Relaxed surfaces of N5Fe3Mn (P3m1)

Miller indices refer to the conventional cell with roughly a = 3.0 Å, c = 12.3 Å. A slab's termination, or an adsorbate's site, needn't be the most stable one. Unless it was free, the lattice is the bulk crystal's, which may come from another functional.

A (0001) slab (3 Fe, 1 Mn and 5 N atoms, net moment 2.9 μB), relaxed in r2SCAN with the first 5 atoms held:
9
Lattice="2.9426 0 0 -1.4713 2.5483 0 0 0 23.3082" pbc="T T F"
N 1.471 0.849 5.89
Fe 0 1.699 6.409
N 0 1.699 8.191
Mn 0 0 9.198
N 1.471 0.849 10.22
Fe 1.471 0.849 12.01
N 0 1.699 12.543
Fe 0 1.699 14.383
N 0 0 14.92

A (0001) slab with CO2H added as an adsorbate (1 C, 21 Fe, 1 H, 7 Mn, 35 N and 2 O atoms, net moment 20.2 μB), relaxed in r2SCAN with the first 28 atoms held:
67
Lattice="-1.4713 7.645 0 -7.3564 2.5483 0 0 0 23.3082" pbc="T T F"
N 0 0 5.888
N -4.414 2.548 5.888
N -1.471 2.548 5.888
N -5.885 5.097 5.888
N -2.943 5.097 5.888
N -7.356 7.645 5.888
N -4.414 7.645 5.888
Fe -2.943 1.699 6.425
Fe -7.356 4.247 6.425
Fe -4.414 4.247 6.425
Fe -1.471 4.247 6.425
Fe -5.885 6.796 6.425
Fe -2.943 6.796 6.425
Fe -7.356 9.344 6.425
N -2.943 1.699 8.265
N -7.356 4.247 8.265
N -4.414 4.247 8.265
N -1.471 4.247 8.265
N -5.885 6.796 8.265
N -2.943 6.796 8.265
N -7.356 9.344 8.265
Fe -1.471 0.849 8.798
Fe -5.885 3.398 8.798
Fe -2.943 3.398 8.798
Fe -7.356 5.946 8.798
Fe -4.414 5.946 8.798
Fe -1.471 5.946 8.798
Fe -5.885 8.494 8.798
N -1.466 0.854 10.581
N -5.887 3.387 10.595
N -2.946 3.403 10.58
N -7.352 5.94 10.583
N -4.417 5.942 10.588
N -1.47 5.95 10.587
N -5.894 8.488 10.59
Mn -4.413 2.537 11.61
Mn -1.48 2.556 11.592
Mn -5.885 5.086 11.603
Mn -2.937 5.101 11.593
Mn -7.368 7.64 11.606
Mn -4.403 7.645 11.585
Mn -1.476 7.633 11.621
N -2.934 1.696 12.59
N -7.347 4.242 12.621
N -4.428 4.232 12.617
N -1.478 4.252 12.593
N -5.885 6.794 12.608
N -2.948 6.796 12.596
N -7.353 9.335 12.623
Fe -2.943 1.752 14.406
Fe -7.367 4.333 14.403
Fe -4.47 4.281 14.404
Fe -1.486 4.266 14.43
Fe -5.87 6.785 14.388
Fe -2.935 6.847 14.436
Fe -7.312 9.345 14.502
N -3.072 3.489 14.939
N -4.463 5.932 14.934
N -5.823 8.41 14.949
N -1.383 0.966 14.951
N -7.281 5.964 15.009
N -1.414 6.005 14.987
N -5.939 3.513 15.257
C -5.875 3.442 16.697
H -6.573 5.212 16.772
O -5.489 2.432 17.221
O -6.257 4.512 17.373

A (0001) slab (21 Fe, 7 Mn and 35 N atoms, net moment 20.6 μB), relaxed in r2SCAN with the first 28 atoms held:
63
Lattice="-1.4713 7.645 0 -7.3564 2.5483 0 0 0 23.3082" pbc="T T F"
N 0 0 5.888
N -4.414 2.548 5.888
N -1.471 2.548 5.888
N -5.885 5.097 5.888
N -2.943 5.097 5.888
N -7.356 7.645 5.888
N -4.414 7.645 5.888
Fe -2.943 1.699 6.425
Fe -7.356 4.247 6.425
Fe -4.414 4.247 6.425
Fe -1.471 4.247 6.425
Fe -5.885 6.796 6.425
Fe -2.943 6.796 6.425
Fe -7.356 9.344 6.425
N -2.943 1.699 8.265
N -7.356 4.247 8.265
N -4.414 4.247 8.265
N -1.471 4.247 8.265
N -5.885 6.796 8.265
N -2.943 6.796 8.265
N -7.356 9.344 8.265
Fe -1.471 0.849 8.798
Fe -5.885 3.398 8.798
Fe -2.943 3.398 8.798
Fe -7.356 5.946 8.798
Fe -4.414 5.946 8.798
Fe -1.471 5.946 8.798
Fe -5.885 8.494 8.798
N -1.466 0.853 10.58
N -5.885 3.394 10.594
N -2.946 3.403 10.581
N -7.35 5.943 10.587
N -4.417 5.944 10.589
N -1.468 5.948 10.583
N -5.894 8.488 10.589
Mn -4.407 2.545 11.601
Mn -1.477 2.555 11.595
Mn -5.885 5.095 11.611
Mn -2.932 5.101 11.597
Mn -7.363 7.638 11.611
Mn -4.41 7.647 11.589
Mn -1.481 7.642 11.609
N -2.939 1.699 12.587
N -7.364 4.248 12.612
N -4.408 4.239 12.607
N -1.474 4.245 12.599
N -5.884 6.792 12.624
N -2.945 6.795 12.599
N -7.359 9.34 12.617
Fe -2.97 1.706 14.408
Fe -7.325 4.249 14.409
Fe -4.445 4.227 14.408
Fe -1.452 4.25 14.443
Fe -5.884 6.753 14.415
Fe -2.949 6.819 14.43
Fe -7.347 9.331 14.435
N -1.388 0.928 14.936
N -5.897 3.401 14.994
N -3.028 3.454 14.957
N -7.282 5.892 15.002
N -4.467 5.895 14.958
N -1.408 6.002 14.995
N -5.928 8.413 14.956

A (0001) slab with CO2H added as an adsorbate (1 C, 21 Fe, 1 H, 7 Mn, 35 N and 2 O atoms, net moment 21.4 μB), relaxed in r2SCAN with the first 35 atoms held:
67
Lattice="-1.4713 7.645 0 -7.3564 2.5483 0 0 0 23.3082" pbc="T T F"
N -1.471 0.849 5.89
N -5.885 3.398 5.89
N -2.943 3.398 5.89
N -7.356 5.946 5.89
N -4.414 5.946 5.89
N -1.471 5.946 5.89
N -5.885 8.494 5.89
Fe -2.943 1.699 6.409
Fe -7.356 4.247 6.409
Fe -4.414 4.247 6.409
Fe -1.471 4.247 6.409
Fe -5.885 6.796 6.409
Fe -2.943 6.796 6.409
Fe -7.356 9.344 6.409
N -2.943 1.699 8.191
N -7.356 4.247 8.191
N -4.414 4.247 8.191
N -1.471 4.247 8.191
N -5.885 6.796 8.191
N -2.943 6.796 8.191
N -7.356 9.344 8.191
Mn 0 0 9.198
Mn -4.414 2.548 9.198
Mn -1.471 2.548 9.198
Mn -5.885 5.097 9.198
Mn -2.943 5.097 9.198
Mn -7.356 7.645 9.198
Mn -4.414 7.645 9.198
N -1.471 0.849 10.22
N -5.885 3.398 10.22
N -2.943 3.398 10.22
N -7.356 5.946 10.22
N -4.414 5.946 10.22
N -1.471 5.946 10.22
N -5.885 8.494 10.22
Fe -1.447 0.865 11.982
Fe -5.912 3.414 11.98
Fe -2.949 3.394 12.028
Fe -7.357 5.912 11.979
Fe -1.463 5.943 12.027
Fe -4.413 5.956 12.025
Fe -5.882 8.494 12.031
N -7.358 4.245 12.499
N -2.915 1.692 12.589
N -4.445 4.247 12.575
N -1.453 4.224 12.579
N -5.907 6.773 12.58
N -2.929 6.822 12.582
N -7.36 9.373 12.58
Fe -2.981 1.754 14.422
Fe -4.414 4.285 14.419
Fe -1.525 4.251 14.421
Fe -5.819 6.791 14.412
Fe -2.912 6.772 14.428
Fe -7.378 9.267 14.411
N -4.481 2.575 14.91
N -7.348 7.563 14.913
N -4.365 7.683 14.91
N -1.563 2.611 15.019
N -5.839 5.129 14.977
N -2.958 5.103 15.014
N -8.803 10.086 15.015
Fe -7.409 4.222 15.776
O -1.182 0.984 17.456
O -6.708 4.706 17.64
C -0.326 1.549 18.178
H -0.409 1.523 19.272

A (0001) slab with CO2H added as an adsorbate (1 C, 21 Fe, 1 H, 7 Mn, 35 N and 2 O atoms, net moment 19.2 μB), relaxed in r2SCAN with the first 35 atoms held:
67
Lattice="-1.4713 7.645 0 -7.3564 2.5483 0 0 0 23.3082" pbc="T T F"
N -1.471 0.849 5.89
N -5.885 3.398 5.89
N -2.943 3.398 5.89
N -7.356 5.946 5.89
N -4.414 5.946 5.89
N -1.471 5.946 5.89
N -5.885 8.494 5.89
Fe -2.943 1.699 6.409
Fe -7.356 4.247 6.409
Fe -4.414 4.247 6.409
Fe -1.471 4.247 6.409
Fe -5.885 6.796 6.409
Fe -2.943 6.796 6.409
Fe -7.356 9.344 6.409
N -2.943 1.699 8.191
N -7.356 4.247 8.191
N -4.414 4.247 8.191
N -1.471 4.247 8.191
N -5.885 6.796 8.191
N -2.943 6.796 8.191
N -7.356 9.344 8.191
Mn 0 0 9.198
Mn -4.414 2.548 9.198
Mn -1.471 2.548 9.198
Mn -5.885 5.097 9.198
Mn -2.943 5.097 9.198
Mn -7.356 7.645 9.198
Mn -4.414 7.645 9.198
N -1.471 0.849 10.22
N -5.885 3.398 10.22
N -2.943 3.398 10.22
N -7.356 5.946 10.22
N -4.414 5.946 10.22
N -1.471 5.946 10.22
N -5.885 8.494 10.22
Fe -1.456 0.852 12.005
Fe -5.915 3.432 11.994
Fe -2.9 3.373 11.997
Fe -7.312 5.913 12.031
Fe -4.452 5.96 12.001
Fe -1.463 5.96 12.004
Fe -5.899 8.457 11.997
N -2.957 1.66 12.521
N -4.391 4.235 12.46
N -1.432 4.248 12.509
N -2.96 6.796 12.53
N -7.342 9.371 12.518
N -7.375 4.237 12.683
N -5.893 6.808 12.688
Fe -4.326 4.172 14.296
Fe -1.514 4.285 14.344
Fe -2.955 1.695 14.357
Fe -2.916 6.814 14.375
Fe -7.42 9.349 14.355
Fe -7.359 4.332 14.626
Fe -5.934 6.758 14.65
N -5.734 5.006 14.712
N -4.427 2.514 14.893
N -1.592 2.621 14.886
N -2.959 5.12 14.916
N -7.466 7.721 14.902
N -4.371 7.66 14.922
N -1.48 7.634 14.955
O -7.24 4.579 16.677
O -6.072 6.537 16.681
C -6.654 5.554 17.211
H -6.646 5.551 18.312

A (0001) slab (21 Fe, 7 Mn and 35 N atoms, net moment 19.9 μB), relaxed in r2SCAN with the first 35 atoms held:
63
Lattice="-1.4713 7.645 0 -7.3564 2.5483 0 0 0 23.3082" pbc="T T F"
N -1.471 0.849 5.89
N -5.885 3.398 5.89
N -2.943 3.398 5.89
N -7.356 5.946 5.89
N -4.414 5.946 5.89
N -1.471 5.946 5.89
N -5.885 8.494 5.89
Fe -2.943 1.699 6.409
Fe -7.356 4.247 6.409
Fe -4.414 4.247 6.409
Fe -1.471 4.247 6.409
Fe -5.885 6.796 6.409
Fe -2.943 6.796 6.409
Fe -7.356 9.344 6.409
N -2.943 1.699 8.191
N -7.356 4.247 8.191
N -4.414 4.247 8.191
N -1.471 4.247 8.191
N -5.885 6.796 8.191
N -2.943 6.796 8.191
N -7.356 9.344 8.191
Mn 0 0 9.198
Mn -4.414 2.548 9.198
Mn -1.471 2.548 9.198
Mn -5.885 5.097 9.198
Mn -2.943 5.097 9.198
Mn -7.356 7.645 9.198
Mn -4.414 7.645 9.198
N -1.471 0.849 10.22
N -5.885 3.398 10.22
N -2.943 3.398 10.22
N -7.356 5.946 10.22
N -4.414 5.946 10.22
N -1.471 5.946 10.22
N -5.885 8.494 10.22
Fe -1.471 0.851 12.011
Fe -5.884 3.399 12.011
Fe -2.942 3.4 12.01
Fe -7.356 5.947 12.011
Fe -4.412 5.947 12.009
Fe -1.471 5.946 12.009
Fe -5.884 8.496 12.009
N -2.942 1.7 12.544
N -7.356 4.248 12.544
N -4.414 4.249 12.544
N -1.47 4.248 12.544
N -5.884 6.797 12.544
N -2.941 6.797 12.544
N -7.356 9.345 12.544
Fe -2.94 1.699 14.382
Fe -7.355 4.249 14.38
Fe -4.413 4.248 14.382
Fe -1.469 4.249 14.382
Fe -5.885 6.798 14.382
Fe -2.942 6.798 14.382
Fe -7.354 9.347 14.382
N -4.412 2.549 14.921
N -1.469 2.55 14.92
N -7.355 2.551 14.919
N -5.884 5.098 14.919
N -2.941 5.099 14.921
N -7.355 7.648 14.921
N -4.414 7.647 14.921
